Relaxed structures from a DFT study of N on O's site in amorphous In-Ga-Zn oxide (In:Ga:Zn = 4:1:1)

They can include metastable forms and reference structures, such as a clean host or a free molecule. Learned potentials proposed many of the starting structures, and made any amorphous part.

A periodic cell (Ga12In48NO101Zn12, charge -1), relaxed in HSE06:
174
Lattice="13.1748 0 0 0 13.1748 0 0 0 13.1748" pbc="T T T"
In 1.157 4.081 0.117
O 1.902 10.584 0.123
In 8.901 4.829 0.184
O 10.166 3.063 0.321
Ga 1.406 6.926 0.497
Ga 11.421 10.088 0.49
In 4.572 4.733 0.609
O 12.638 8.658 0.606
O 1.95 2.106 0.654
O 9.667 9.885 0.743
In 5.464 12.532 0.702
Zn 9.681 1.154 0.865
O 2.545 5.427 0.96
O 9.942 6.699 1.036
Zn 0.717 11.957 1.017
Ga 6.669 2.338 1.203
O 3.911 8.481 1.327
N 7.421 11.826 1.388
O 7.468 8.215 1.577
Ga 3.033 10.091 1.562
In 11.639 2.862 1.756
O 12.308 10.921 1.871
O 5.471 3.475 2.011
O 4.37 11.218 2.084
O 11.223 0.882 2.158
O 8.28 1.922 2.17
O 0.248 3.703 2.247
O 8.134 4.975 2.193
O 1.342 7.602 2.158
O 4.866 6.108 2.281
O 5.703 0.723 2.432
Ga 0.208 9.111 2.369
In 8.363 10.218 2.423
In 5.596 8.134 2.563
In 1.376 1.943 2.701
O 0.823 13.113 2.652
In 8.808 6.899 2.802
O 1.63 10.294 2.779
In 7.771 0.068 3.004
In 2.939 6.665 3.063
In 11.579 12.356 3.243
In 6.286 4.865 3.326
Zn 8.94 3.535 3.377
O 3.187 2.439 3.529
O 10.831 3.424 3.614
O 6.448 9.773 3.613
O 9.521 11.961 3.6
O 9.221 8.788 3.736
Ga 4.61 1.298 3.768
O 12.609 8.572 3.936
In 5.261 11.433 4.011
O 6.802 6.918 4.118
In 1.631 11.966 4.206
O 4.086 7.949 4.342
O 9.851 6.082 4.421
O 3.735 12.854 4.352
O 1.969 5.581 4.504
O 0.672 2.539 4.737
In 12.45 4.095 4.685
O 7.692 4.111 4.756
O 6.848 12.584 4.754
O 12.669 11.53 4.923
In 2.892 3.786 5.027
O 4.806 4.726 4.977
In 11.175 7.463 4.981
O 5.604 2.046 5.065
In 7.561 8.736 5.098
O 2.136 10.371 5.546
Zn 9.003 12.161 5.512
O 8.739 1.029 5.593
In 0.229 9.516 5.649
In 5.235 6.6 5.74
O 12.421 5.818 5.83
O 1.607 0.123 5.864
Zn 8.587 5.598 5.879
Zn 6.198 3.679 5.991
O 8.046 10.505 6.138
O 4.791 10.98 6.115
In 3.688 9.123 6.153
Ga 0.531 1.535 6.306
In 6.737 0.883 6.425
O 11.417 8.903 6.409
In 9.905 2.411 6.464
O 5.88 8.502 6.546
O 11.831 3.219 6.587
In 1.458 6.086 6.597
O 8.728 7.735 6.589
In 3.465 12.645 6.577
O 12.071 0.726 6.719
O 1.902 4.035 6.771
O 0.787 7.965 6.938
O 6.756 5.693 7.013
O 3.57 6.973 7.004
O 10.203 11.67 7.117
In 12.25 11.926 7.111
O 9.412 4.33 7.222
In 9.578 9.597 7.309
O 4.866 0.656 7.365
In 6.437 10.883 7.492
O 6.638 2.767 7.66
In 11.686 4.885 7.841
O 0.218 10.37 7.832
In 7.178 7.622 8.057
O 7.374 12.763 8.114
O 0.915 1.713 8.195
O 9.858 1.342 8.335
O 3.231 9.249 8.29
O 2.477 12.101 8.302
In 12.392 8.248 8.361
Zn 4.801 2.174 8.535
In 7.697 4.331 8.597
O 0.587 5.56 8.582
Zn 9.253 12.547 8.613
Ga 1.892 10.406 8.712
In 11.951 1.561 8.755
O 11.11 6.56 8.805
Ga 3.881 7.585 8.777
O 7.65 9.579 8.767
In 1.437 3.636 8.889
O 10.726 9.331 8.956
O 3.46 3.393 9.069
O 5.409 11.373 9.223
O 8.047 6.308 9.432
O 12.234 3.497 9.485
O 5.602 7.693 9.542
O 12.534 12.846 9.505
In 1.417 13.161 9.633
O 3.104 6.418 9.881
Ga 6.305 12.973 9.879
Ga 9.196 1.91 9.982
O 9.089 3.718 10.125
O 6.06 4.33 10.158
O 0.223 8.225 10.204
O 5.091 1.201 10.259
In 9.841 6.378 10.425
O 9.714 11.867 10.387
O 7.665 1.157 10.459
O 1.723 10.887 10.518
In 1.125 6.413 10.575
In 6.268 9.994 10.556
In 3.838 4.584 10.68
In 10.048 9.842 10.741
O 10.821 1.496 10.822
In 6.436 6.239 10.922
O 1.916 1.326 11.046
O 1.694 4.466 11.157
In 6.39 2.554 11.428
In 11.42 12.689 11.435
In 11.293 3.419 11.452
O 6.609 11.943 11.453
O 10.403 7.987 11.68
O 4.588 9.6 11.698
O 8.096 9.666 11.688
Zn 3.792 1.294 11.827
In 0.663 9.539 11.801
Zn 3.332 11.093 11.782
O 11.849 10.545 11.908
O 10.639 5.263 11.954
O 4.333 3.256 12.241
O 4.785 6.162 12.221
O 8.034 6.397 12.152
O 2.007 7.84 12.216
Zn 3.997 7.982 12.504
Ga 0.865 1.333 12.554
In 8.289 11.753 12.593
O 3.82 12.721 12.64
O 12.803 2.749 12.711
O 13.159 12.949 12.664
O 0.066 5.947 12.882
O 7.216 3.642 13.021
O 9.985 12.807 12.984
O 6.259 1.163 13.056
Zn 11.522 6.848 13.067
In 8.704 8.147 13.061

A periodic cell (Ga12In48O102Zn12), relaxed in r2SCAN:
174
Lattice="13.1748 0 0 0 13.1748 0 0 0 13.1748" pbc="T T T"
In 1.124 4.108 0.109
O 1.888 10.596 0.103
In 8.968 4.869 0.186
O 10.184 3.066 0.386
Ga 1.411 6.95 0.507
Ga 11.383 10.129 0.481
In 4.564 4.685 0.625
O 12.62 8.694 0.58
In 5.46 12.521 0.642
O 1.98 2.161 0.659
O 9.626 9.926 0.75
Zn 9.657 1.06 0.941
O 2.533 5.422 0.993
O 9.951 6.761 1.021
Zn 0.719 11.962 1.032
Ga 6.854 2.432 1.071
O 7.34 11.639 1.085
O 3.853 8.424 1.317
O 7.41 8.262 1.534
Ga 3.012 10.07 1.538
In 11.601 2.831 1.88
O 12.28 10.947 1.866
O 5.56 3.375 1.981
O 4.377 11.173 2.011
O 8.302 1.879 2.088
O 11.207 0.852 2.203
O 8.188 5.01 2.193
O 1.292 7.578 2.186
O 4.872 6.04 2.292
O 0.218 3.721 2.367
Ga 0.187 9.121 2.35
In 8.342 10.371 2.42
O 5.756 0.297 2.63
In 5.551 8.161 2.558
O 0.874 13.147 2.614
In 1.475 1.956 2.706
In 8.749 7.03 2.733
O 1.604 10.309 2.75
In 2.9 6.581 3.053
In 6.325 4.812 3.304
In 11.47 12.307 3.264
O 3.33 2.504 3.498
O 9.354 12.033 3.535
In 7.713 0.7 3.639
Zn 9.299 4.185 3.62
O 6.468 9.869 3.561
O 9.236 8.854 3.72
Ga 4.674 1.303 3.751
O 10.956 3.334 3.901
O 12.581 8.601 3.915
In 5.292 11.579 3.93
O 6.774 6.96 4.075
In 1.579 11.992 4.2
O 9.823 6.079 4.314
O 4.055 7.887 4.328
O 3.67 12.936 4.37
O 1.86 5.467 4.49
In 12.792 4.231 4.599
O 6.098 1.982 4.724
O 0.892 2.534 4.758
O 7.751 4.25 4.788
In 11.152 7.474 4.937
O 12.603 11.519 4.894
O 4.841 4.633 5.011
O 6.895 12.519 5.038
In 2.9 3.724 5.113
In 7.55 8.748 5.055
O 8.808 1.075 5.514
O 2.132 10.399 5.516
Zn 8.99 12.086 5.5
In 0.227 9.524 5.636
In 5.25 6.565 5.727
O 12.415 5.893 5.813
Zn 6.293 3.634 5.94
O 1.42 0.032 5.976
Zn 8.633 5.685 5.968
In 3.689 9.138 6.113
O 8.088 10.442 6.138
O 4.768 11.012 6.067
Ga 0.471 1.609 6.335
In 10.214 2.383 6.251
O 11.433 8.884 6.401
O 8.754 7.687 6.538
O 5.884 8.515 6.519
O 11.953 0.801 6.637
In 6.764 0.903 6.559
O 12.136 3.262 6.578
In 3.403 12.651 6.556
In 1.498 6.108 6.669
O 1.933 4.067 6.859
O 0.86 8.009 6.947
O 4.697 0.967 7.046
O 6.768 5.701 7.037
O 3.596 6.965 7.005
O 9.547 4.295 7.143
O 10.2 11.698 7.085
In 12.28 11.992 7.077
In 9.611 9.582 7.308
In 6.434 10.863 7.415
O 6.63 2.777 7.643
In 11.689 4.916 7.804
O 0.256 10.418 7.79
In 7.187 7.631 8.045
O 7.354 12.774 8.142
O 0.875 1.692 8.221
O 9.83 1.375 8.274
In 12.423 8.253 8.345
O 3.263 9.279 8.27
O 2.581 12.134 8.367
Zn 4.705 2.209 8.495
In 7.753 4.328 8.554
O 0.559 5.608 8.61
Zn 9.275 12.572 8.584
O 7.689 9.583 8.732
Ga 1.918 10.438 8.692
In 11.914 1.581 8.779
O 11.073 6.608 8.766
Ga 3.887 7.616 8.778
O 10.824 9.451 8.925
In 1.363 3.631 8.972
O 3.398 3.38 9.134
O 5.398 11.364 9.153
O 8.06 6.303 9.412
O 12.241 3.518 9.524
O 12.486 12.827 9.459
O 5.615 7.742 9.561
In 1.388 13.15 9.648
Ga 9.171 1.91 9.939
O 3.094 6.456 9.88
Ga 6.274 12.949 9.874
O 9.091 3.722 10.113
O 6.055 4.328 10.109
O 5.067 1.194 10.179
O 0.206 8.257 10.21
In 9.853 6.372 10.427
O 9.637 11.891 10.399
O 7.671 1.116 10.49
In 6.206 9.948 10.502
O 1.694 10.924 10.503
In 1.106 6.444 10.599
In 3.835 4.625 10.685
In 10.045 9.837 10.697
O 10.794 1.488 10.813
In 6.454 6.221 10.918
O 1.87 1.377 11.039
O 1.682 4.486 11.178
In 6.364 2.551 11.37
In 11.415 12.695 11.437
In 11.284 3.394 11.506
O 6.483 11.936 11.454
O 8.072 9.671 11.607
O 10.41 8.007 11.669
O 4.525 9.604 11.679
Zn 3.753 1.324 11.773
In 0.638 9.567 11.801
Zn 3.303 11.119 11.778
O 11.812 10.573 11.891
O 10.672 5.274 11.966
O 8.063 6.417 12.136
O 4.347 3.239 12.22
O 4.778 6.141 12.22
O 2.002 7.849 12.215
In 8.294 11.789 12.382
Zn 3.992 7.966 12.481
Ga 0.875 1.335 12.589
O 3.776 12.768 12.607
O 13.169 12.943 12.659
O 12.791 2.731 12.784
O 7.28 3.692 12.914
O 0.059 5.975 12.89
In 8.674 8.204 13.03
O 9.979 12.766 13.01
O 6.257 1.176 13.08
Zn 11.533 6.913 13.062
